Relaxed structures from a DFT study of AlH3 adsorbed on Al/Sc-terminated Al3Sc(111)

They can include metastable forms and reference structures, such as a clean host or a free molecule. Learned potentials proposed many of the starting structures, and made any amorphous part.

A slab (Al49H3Sc16), relaxed in rev-vdW-DF2 with the first 32 atoms held:
68
Lattice="11.5808 0 0 -5.7904 10.0292 0 0 0 25" pbc="T T F"
Sc 0 0 6
Al 2.895 0 6
Sc 5.79 0 6
Al 8.686 0 6
Al -1.448 2.507 6
Al 1.448 2.507 6
Al 4.343 2.507 6
Al 7.238 2.507 6
Sc -2.895 5.015 6
Al 0 5.015 6
Sc 2.895 5.015 6
Al 5.79 5.015 6
Al -4.343 7.522 6
Al -1.448 7.522 6
Al 1.448 7.522 6
Al 4.343 7.522 6
Al 1.448 0.836 8.364
Al 4.343 0.836 8.364
Al 7.238 0.836 8.364
Al 10.133 0.836 8.364
Sc 0 3.343 8.364
Al 2.895 3.343 8.364
Sc 5.79 3.343 8.364
Al 8.686 3.343 8.364
Al -1.448 5.85 8.364
Al 1.448 5.85 8.364
Al 4.343 5.85 8.364
Al 7.238 5.85 8.364
Sc -2.895 8.358 8.364
Al 0 8.358 8.364
Sc 2.895 8.358 8.364
Al 5.79 8.358 8.364
Sc 2.896 1.682 10.719
Sc 8.685 1.679 10.719
Al -2.892 6.708 10.748
Sc -0.005 6.689 10.724
Al 2.873 6.703 10.739
Al 0.005 1.704 10.764
Al 5.79 1.716 10.772
Al -1.425 4.167 10.761
Al 1.413 4.161 10.762
Al 4.362 4.171 10.754
Al 7.208 4.173 10.765
Sc 5.765 6.7 10.779
Al -4.32 9.185 10.783
Al -1.476 9.183 10.773
Al 1.474 9.181 10.766
Al 4.321 9.204 10.752
Sc 2.895 5.005 13.038
Sc 0.016 0.014 13.094
Sc 5.801 0.005 13.052
Sc -2.885 5.017 13.064
Al 2.927 0.011 13.244
Al -1.419 2.55 13.223
Al -0.001 4.99 13.241
Al 5.801 4.961 13.193
Al -1.447 7.539 13.241
Al 1.471 7.528 13.216
Al -4.261 7.552 13.169
Al 2.891 10.005 13.182
Al 1.44 2.528 13.252
Al 4.374 2.527 13.25
Al 7.236 2.514 13.26
Al 4.287 7.516 13.361
H 4.612 7.389 15.117
H 5.596 9.955 15.12
Al 6.045 8.365 15.377
H 6.617 8.003 16.813

A slab (Al49H3Sc16), relaxed in rev-vdW-DF2 with the first 32 atoms held:
68
Lattice="11.5808 0 0 -5.7904 10.0292 0 0 0 25" pbc="T T F"
Sc 0 0 6
Al 2.895 0 6
Sc 5.79 0 6
Al 8.686 0 6
Al -1.448 2.507 6
Al 1.448 2.507 6
Al 4.343 2.507 6
Al 7.238 2.507 6
Sc -2.895 5.015 6
Al 0 5.015 6
Sc 2.895 5.015 6
Al 5.79 5.015 6
Al -4.343 7.522 6
Al -1.448 7.522 6
Al 1.448 7.522 6
Al 4.343 7.522 6
Al 1.448 0.836 8.364
Al 4.343 0.836 8.364
Al 7.238 0.836 8.364
Al 10.133 0.836 8.364
Sc 0 3.343 8.364
Al 2.895 3.343 8.364
Sc 5.79 3.343 8.364
Al 8.686 3.343 8.364
Al -1.448 5.85 8.364
Al 1.448 5.85 8.364
Al 4.343 5.85 8.364
Al 7.238 5.85 8.364
Sc -2.895 8.358 8.364
Al 0 8.358 8.364
Sc 2.895 8.358 8.364
Al 5.79 8.358 8.364
Al 0.006 1.69 10.747
Sc 2.89 1.667 10.724
Al 5.765 1.676 10.723
Sc 8.684 1.681 10.73
Sc 0.002 6.69 10.723
Sc 5.785 6.687 10.725
Al -1.432 4.176 10.764
Al 1.402 4.158 10.779
Al 4.348 4.159 10.757
Al 7.193 4.162 10.803
Al -2.896 6.692 10.768
Al 2.895 6.72 10.766
Al -4.323 9.179 10.759
Al -1.49 9.165 10.771
Al 1.472 9.184 10.767
Al 4.31 9.18 10.773
Sc 5.778 -0.001 13.049
Sc 0.004 0.007 13.056
Al 7.167 2.433 13.125
Sc 2.878 5.022 13.054
Sc 8.677 4.985 13.149
Al -1.338 2.509 13.15
Al 4.355 2.537 13.231
Al 0.015 4.994 13.248
Al 5.71 5.067 13.206
Al -1.456 7.549 13.246
Al -4.321 7.582 13.166
Al 2.883 10.025 13.245
Al 1.456 2.514 13.275
Al 1.458 7.548 13.272
Al 4.313 7.543 13.258
Al -2.899 10.005 13.258
H 8.361 3.281 14.295
H -2.943 5.314 15.177
Al 7.198 4.448 15.317
H 6.764 3.886 16.732

A slab (Al49H3Sc16), relaxed in rev-vdW-DF2 with the first 32 atoms held:
68
Lattice="11.5808 0 0 -5.7904 10.0292 0 0 0 25" pbc="T T F"
Sc 0 0 6
Al 2.895 0 6
Sc 5.79 0 6
Al 8.686 0 6
Al -1.448 2.507 6
Al 1.448 2.507 6
Al 4.343 2.507 6
Al 7.238 2.507 6
Sc -2.895 5.015 6
Al 0 5.015 6
Sc 2.895 5.015 6
Al 5.79 5.015 6
Al -4.343 7.522 6
Al -1.448 7.522 6
Al 1.448 7.522 6
Al 4.343 7.522 6
Al 1.448 0.836 8.364
Al 4.343 0.836 8.364
Al 7.238 0.836 8.364
Al 10.133 0.836 8.364
Sc 0 3.343 8.364
Al 2.895 3.343 8.364
Sc 5.79 3.343 8.364
Al 8.686 3.343 8.364
Al -1.448 5.85 8.364
Al 1.448 5.85 8.364
Al 4.343 5.85 8.364
Al 7.238 5.85 8.364
Sc -2.895 8.358 8.364
Al 0 8.358 8.364
Sc 2.895 8.358 8.364
Al 5.79 8.358 8.364
Sc 2.895 1.674 10.72
Sc 8.688 1.679 10.714
Al 4.365 4.177 10.749
Al -2.909 6.704 10.738
Sc 0.001 6.68 10.701
Al 2.9 6.707 10.739
Sc 5.783 6.688 10.719
Al 0.001 1.709 10.768
Al 5.79 1.686 10.797
Al -1.424 4.167 10.762
Al 1.425 4.168 10.763
Al 7.203 4.161 10.768
Al -4.333 9.177 10.757
Al -1.479 9.172 10.818
Al 1.457 9.183 10.795
Al 4.3 9.183 10.783
Sc -2.893 5.024 13.048
Sc -0.002 0.011 13.059
Sc 2.896 5.035 13.054
Al 1.446 2.522 13.228
Al 4.368 2.599 13.165
Al -0.001 5.015 13.22
Al 5.797 5.005 13.235
Al -4.339 7.54 13.239
Al -1.515 7.483 13.191
Al 1.538 7.526 13.193
Al -2.948 9.995 13.218
Sc -0.009 10.01 13.19
Al 2.917 10.023 13.243
Al -1.42 2.544 13.263
Al 7.263 2.541 13.254
Al 4.345 7.541 13.271
H 0.025 8.179 14.05
H 5.779 0.151 15.216
Al 4.316 0.972 15.289
H 3.782 1.341 16.738

A slab (Al49H3Sc16), relaxed in rev-vdW-DF2 with the first 32 atoms held:
68
Lattice="11.5808 0 0 -5.7904 10.0292 0 0 0 25" pbc="T T F"
Sc 0 0 6
Al 2.895 0 6
Sc 5.79 0 6
Al 8.686 0 6
Al -1.448 2.507 6
Al 1.448 2.507 6
Al 4.343 2.507 6
Al 7.238 2.507 6
Sc -2.895 5.015 6
Al 0 5.015 6
Sc 2.895 5.015 6
Al 5.79 5.015 6
Al -4.343 7.522 6
Al -1.448 7.522 6
Al 1.448 7.522 6
Al 4.343 7.522 6
Al 1.448 0.836 8.364
Al 4.343 0.836 8.364
Al 7.238 0.836 8.364
Al 10.133 0.836 8.364
Sc 0 3.343 8.364
Al 2.895 3.343 8.364
Sc 5.79 3.343 8.364
Al 8.686 3.343 8.364
Al -1.448 5.85 8.364
Al 1.448 5.85 8.364
Al 4.343 5.85 8.364
Al 7.238 5.85 8.364
Sc -2.895 8.358 8.364
Al 0 8.358 8.364
Sc 2.895 8.358 8.364
Al 5.79 8.358 8.364
Al 5.792 1.694 10.748
Sc 8.687 1.674 10.72
Sc -0.006 6.696 10.737
Sc 5.782 6.684 10.719
Al -4.356 9.176 10.732
Al 1.476 9.186 10.745
Sc 2.895 1.649 10.791
Al 0 1.707 10.762
Al -1.423 4.171 10.768
Al 1.415 4.158 10.777
Al 4.358 4.164 10.762
Al 7.203 4.16 10.771
Al -2.913 6.714 10.758
Al 2.891 6.713 10.765
Al -1.469 9.171 10.759
Al 4.298 9.175 10.76
Sc 11.552 0.006 13.035
Sc 5.808 0.01 13.062
Sc -2.899 5.023 13.053
Sc 2.895 5.023 13.066
Al 7.237 2.545 13.238
Al 4.403 2.577 13.172
Al -1.442 7.505 13.189
Al 1.503 7.546 13.215
Al -4.336 7.551 13.189
Al 2.897 10.002 13.227
Al 2.81 0.02 13.299
Al -1.445 2.535 13.257
Al 1.387 2.542 13.25
Al -0.015 4.997 13.252
Al 5.791 5.007 13.253
Al 4.33 7.531 13.26
H 2.99 0.098 15.064
H 5.662 0.19 15.092
Al -1.378 9.143 15.348
H -1.566 8.488 16.78

A slab (Al49H3Sc16), relaxed in rev-vdW-DF2 with the first 32 atoms held:
68
Lattice="11.5808 0 0 -5.7904 10.0292 0 0 0 25" pbc="T T F"
Sc 0 0 6
Al 2.895 0 6
Sc 5.79 0 6
Al 8.686 0 6
Al -1.448 2.507 6
Al 1.448 2.507 6
Al 4.343 2.507 6
Al 7.238 2.507 6
Sc -2.895 5.015 6
Al 0 5.015 6
Sc 2.895 5.015 6
Al 5.79 5.015 6
Al -4.343 7.522 6
Al -1.448 7.522 6
Al 1.448 7.522 6
Al 4.343 7.522 6
Al 1.448 0.836 8.364
Al 4.343 0.836 8.364
Al 7.238 0.836 8.364
Al 10.133 0.836 8.364
Sc 0 3.343 8.364
Al 2.895 3.343 8.364
Sc 5.79 3.343 8.364
Al 8.686 3.343 8.364
Al -1.448 5.85 8.364
Al 1.448 5.85 8.364
Al 4.343 5.85 8.364
Al 7.238 5.85 8.364
Sc -2.895 8.358 8.364
Al 0 8.358 8.364
Sc 2.895 8.358 8.364
Al 5.79 8.358 8.364
Al -0.033 1.65 10.705
Al 5.814 1.658 10.729
Sc 8.694 1.663 10.715
Al 4.349 4.197 10.744
Sc -0.009 6.704 10.711
Sc 5.787 6.686 10.712
Al -1.436 9.184 10.726
Sc 2.883 1.679 10.767
Al -1.413 4.162 10.78
Al 1.43 4.209 10.751
Al 7.196 4.15 10.782
Al -2.905 6.732 10.781
Al 2.886 6.694 10.81
Al -4.348 9.178 10.752
Al 1.475 9.179 10.787
Al 4.321 9.172 10.789
Al 1.219 2.613 13.011
Al 4.604 2.585 13.01
Sc 8.678 5.014 13.047
Sc 0.035 0.016 13.107
Sc 5.774 -0.001 13.112
Al -2.867 9.87 13.099
Sc 2.884 4.915 13.163
Al -0.064 5.064 13.244
Al 7.315 2.502 13.277
Al 10.11 2.521 13.285
Al 5.812 5.033 13.296
Al -1.459 7.501 13.287
Al 1.471 7.513 13.266
Al 4.327 7.519 13.26
Al 7.231 7.493 13.262
Al 2.896 9.99 13.26
H 1.85 0.706 14.38
H 2.189 3.215 14.446
Al 3.228 1.77 15.046
H 3.13 1.791 16.637
